Relaxed structures: Fm-3m SrCl2(111) on P-3m1 Er2O2Se(0001)

4 cells of SrCl2(111) on 7 of Er2O2Se(0001), with [1-10] along [5-4-10]; the film is strained by +1.2% and +1.2% in the plane and −1.3% along its normal. The learned potential PET-MAD placed the film on the substrate, for up to three pairs of terminations. DFT then relaxed up to 6 Å on each side of the interface, with the rest of the substrate held and the rest of the film rigid, and the same atoms of each slab alone.

The interface (40 Cl, 42 Er, 42 O, 21 Se and 20 Sr atoms), relaxed in r2SCAN+rVV10:
165
Lattice="-1.8836 9.7874 0 -7.5344 -6.5249 0 0 0 53.76" pbc="T T F"
O -7.534 -4.35 7.364
O -5.651 -1.088 7.364
O -1.884 -1.088 7.364
O -7.534 2.175 7.364
O -3.767 2.175 7.364
O -5.651 5.437 7.364
O -1.884 5.437 7.364
Er -7.536 -2.176 7.948
Er -3.768 -2.176 7.948
Er -5.652 1.087 7.948
Er -1.885 1.087 7.948
Er -7.536 4.349 7.948
Er -3.768 4.349 7.948
Er -1.885 7.612 7.948
Se -5.651 -3.26 9.952
Se -7.535 0.002 9.952
Se -3.767 0.002 9.952
Se 0 0.002 9.952
Se -5.651 3.264 9.952
Se -1.884 3.264 9.952
Se -3.767 6.527 9.952
Er -7.538 -4.351 11.955
Er -5.654 -1.089 11.955
Er -1.887 -1.089 11.955
Er -7.538 2.174 11.955
Er -3.771 2.174 11.955
Er -5.654 5.436 11.955
Er -1.887 5.436 11.955
O -7.534 -2.175 12.547
O -3.767 -2.175 12.547
O -5.651 1.088 12.547
O -1.884 1.088 12.547
O -7.534 4.35 12.547
O -3.767 4.35 12.547
O -1.884 7.612 12.547
O -7.534 -4.35 14.231
O -5.651 -1.087 14.231
O -1.884 -1.087 14.231
O -7.534 2.175 14.231
O -3.767 2.175 14.231
O -5.651 5.438 14.231
O -1.884 5.438 14.231
Er -7.534 -2.175 14.788
Er -3.767 -2.175 14.788
Er -5.651 1.088 14.788
Er -1.884 1.088 14.788
Er -7.534 4.35 14.788
Er -3.767 4.35 14.788
Er -1.884 7.612 14.788
Se -5.651 -3.263 16.745
Se -7.534 0 16.745
Se -3.767 0 16.745
Se 0 0 16.745
Se -5.651 3.263 16.745
Se -1.884 3.263 16.745
Se -3.767 6.525 16.745
Er -7.534 -4.35 18.702
Er -5.651 -1.087 18.702
Er -1.884 -1.087 18.702
Er -7.534 2.175 18.702
Er -3.767 2.175 18.702
Er -5.651 5.438 18.702
Er -1.884 5.438 18.702
O -7.534 -2.175 19.259
O -3.767 -2.175 19.259
O -5.651 1.088 19.259
O -1.884 1.088 19.259
O -7.534 4.35 19.259
O -3.767 4.35 19.259
O -1.884 7.612 19.259
O -7.534 -4.35 20.943
O -5.651 -1.087 20.943
O -1.884 -1.087 20.943
O -7.534 2.175 20.943
O -3.767 2.175 20.943
O -5.651 5.438 20.943
O -1.884 5.438 20.943
Er -7.532 -2.178 21.497
Er -3.772 -2.168 21.506
Er -5.643 1.089 21.507
Er -1.887 1.08 21.506
Er -7.534 4.35 21.51
Er -3.772 4.35 21.497
Er -1.882 7.617 21.497
Se -5.656 -3.217 23.444
Se -0.034 -0.027 23.442
Se -5.609 3.249 23.441
Se -7.494 0 23.455
Se -1.902 3.231 23.454
Se -3.787 6.561 23.457
Se -3.766 0 23.584
Er -7.518 -4.376 25.34
Er -7.514 2.203 25.339
Er -5.685 5.441 25.345
Er -1.883 5.439 25.29
Er -1.869 -1.162 25.582
Er -5.721 -1.054 25.581
Er -3.702 2.228 25.575
O -7.536 4.349 25.829
O -7.612 -2.227 25.945
O -3.779 4.451 25.938
O -1.791 7.571 25.941
O -3.95 -2.241 26.135
O -1.73 0.967 26.121
O -5.612 1.286 26.119
Cl -6.485 -0.631 28.358
Cl -2.936 2.727 28.352
Cl -3.689 7.776 28.358
Cl -7.501 4.386 28.788
Sr -4.58 -2.68 29.322
Sr -0.968 0.655 29.335
Sr -5.664 2.122 29.336
Sr -1.851 5.467 29.444
Cl -7.603 -3.184 30.331
Cl -3.74 0.034 30.345
Cl -8.445 1.559 30.325
Cl -4.585 4.98 30.328
Cl -4.692 -2.692 32.304
Cl -0.9 0.567 32.309
Cl -5.621 2.224 32.309
Cl -1.852 5.473 32.399
Sr -7.504 -3.229 33.307
Sr -3.737 0.034 33.307
Sr -8.446 1.665 33.307
Sr -4.678 4.927 33.307
Cl -6.562 -0.511 34.282
Cl -2.795 2.752 34.282
Cl -7.504 4.383 34.282
Cl -3.737 7.646 34.282
Cl -7.504 -3.229 36.298
Cl -3.737 0.033 36.298
Cl -8.446 1.664 36.298
Cl -4.679 4.927 36.298
Sr -6.562 -0.51 37.273
Sr -2.795 2.752 37.273
Sr -7.504 4.384 37.273
Sr -3.737 7.646 37.273
Cl -4.679 -2.685 38.249
Cl -0.911 0.577 38.249
Cl -5.62 2.208 38.249
Cl -1.853 5.471 38.249
Cl -6.562 -0.51 40.264
Cl -2.795 2.752 40.264
Cl -7.504 4.383 40.264
Cl -3.737 7.646 40.264
Sr -4.678 -2.685 41.24
Sr -0.911 0.577 41.24
Sr -5.62 2.209 41.24
Sr -1.853 5.471 41.24
Cl -7.505 -3.23 42.207
Cl -3.737 0.033 42.207
Cl -8.447 1.664 42.207
Cl -4.679 4.927 42.207
Cl -4.685 -2.688 44.212
Cl -0.918 0.574 44.212
Cl -5.627 2.205 44.212
Cl -1.86 5.468 44.212
Sr -7.512 -3.235 45.177
Sr -3.744 0.028 45.177
Sr -8.454 1.659 45.177
Sr -4.686 4.922 45.177
Cl -6.565 -0.51 46.241
Cl -2.797 2.752 46.241
Cl -7.506 4.384 46.241
Cl -3.739 7.646 46.241

The strained slab of Fm-3m SrCl2(111) alone (40 Cl and 20 Sr atoms), relaxed in r2SCAN+rVV10:
60
Lattice="-1.8836 9.7874 0 -7.5344 -6.5249 0 0 0 32" pbc="T T F"
Cl -6.555 -0.503 7.034
Cl -2.787 2.759 7.034
Cl -7.496 4.391 7.034
Cl -3.729 7.653 7.034
Sr -4.672 -2.677 8.099
Sr -0.905 0.585 8.099
Sr -5.614 2.217 8.099
Sr -1.847 5.479 8.099
Cl -7.498 -3.221 9.061
Cl -3.731 0.041 9.061
Cl -8.44 1.673 9.061
Cl -4.673 4.935 9.061
Cl -4.673 -2.677 11.067
Cl -0.905 0.585 11.067
Cl -5.614 2.217 11.067
Cl -1.847 5.479 11.067
Sr -7.498 -3.22 12.033
Sr -3.731 0.042 12.033
Sr -8.44 1.673 12.033
Sr -4.672 4.936 12.033
Cl -6.556 -0.502 13.008
Cl -2.789 2.76 13.008
Cl -7.498 4.392 13.008
Cl -3.731 7.654 13.008
Cl -7.498 -3.221 15.024
Cl -3.731 0.042 15.024
Cl -8.44 1.673 15.024
Cl -4.673 4.935 15.024
Sr -6.556 -0.502 15.999
Sr -2.789 2.761 15.999
Sr -7.498 4.392 15.999
Sr -3.731 7.654 15.999
Cl -4.672 -2.677 16.975
Cl -0.905 0.585 16.975
Cl -5.614 2.217 16.975
Cl -1.847 5.479 16.975
Cl -6.556 -0.502 18.99
Cl -2.789 2.76 18.99
Cl -7.498 4.392 18.99
Cl -3.731 7.654 18.99
Sr -4.672 -2.677 19.966
Sr -0.905 0.586 19.966
Sr -5.614 2.217 19.966
Sr -1.847 5.479 19.966
Cl -7.499 -3.221 20.933
Cl -3.731 0.041 20.933
Cl -8.44 1.672 20.933
Cl -4.673 4.935 20.933
Cl -4.679 -2.68 22.938
Cl -0.912 0.582 22.938
Cl -5.621 2.214 22.938
Cl -1.853 5.476 22.938
Sr -7.506 -3.226 23.902
Sr -3.738 0.036 23.902
Sr -8.447 1.667 23.902
Sr -4.68 4.93 23.902
Cl -6.559 -0.502 24.966
Cl -2.791 2.761 24.966
Cl -7.5 4.392 24.966
Cl -3.733 7.654 24.966
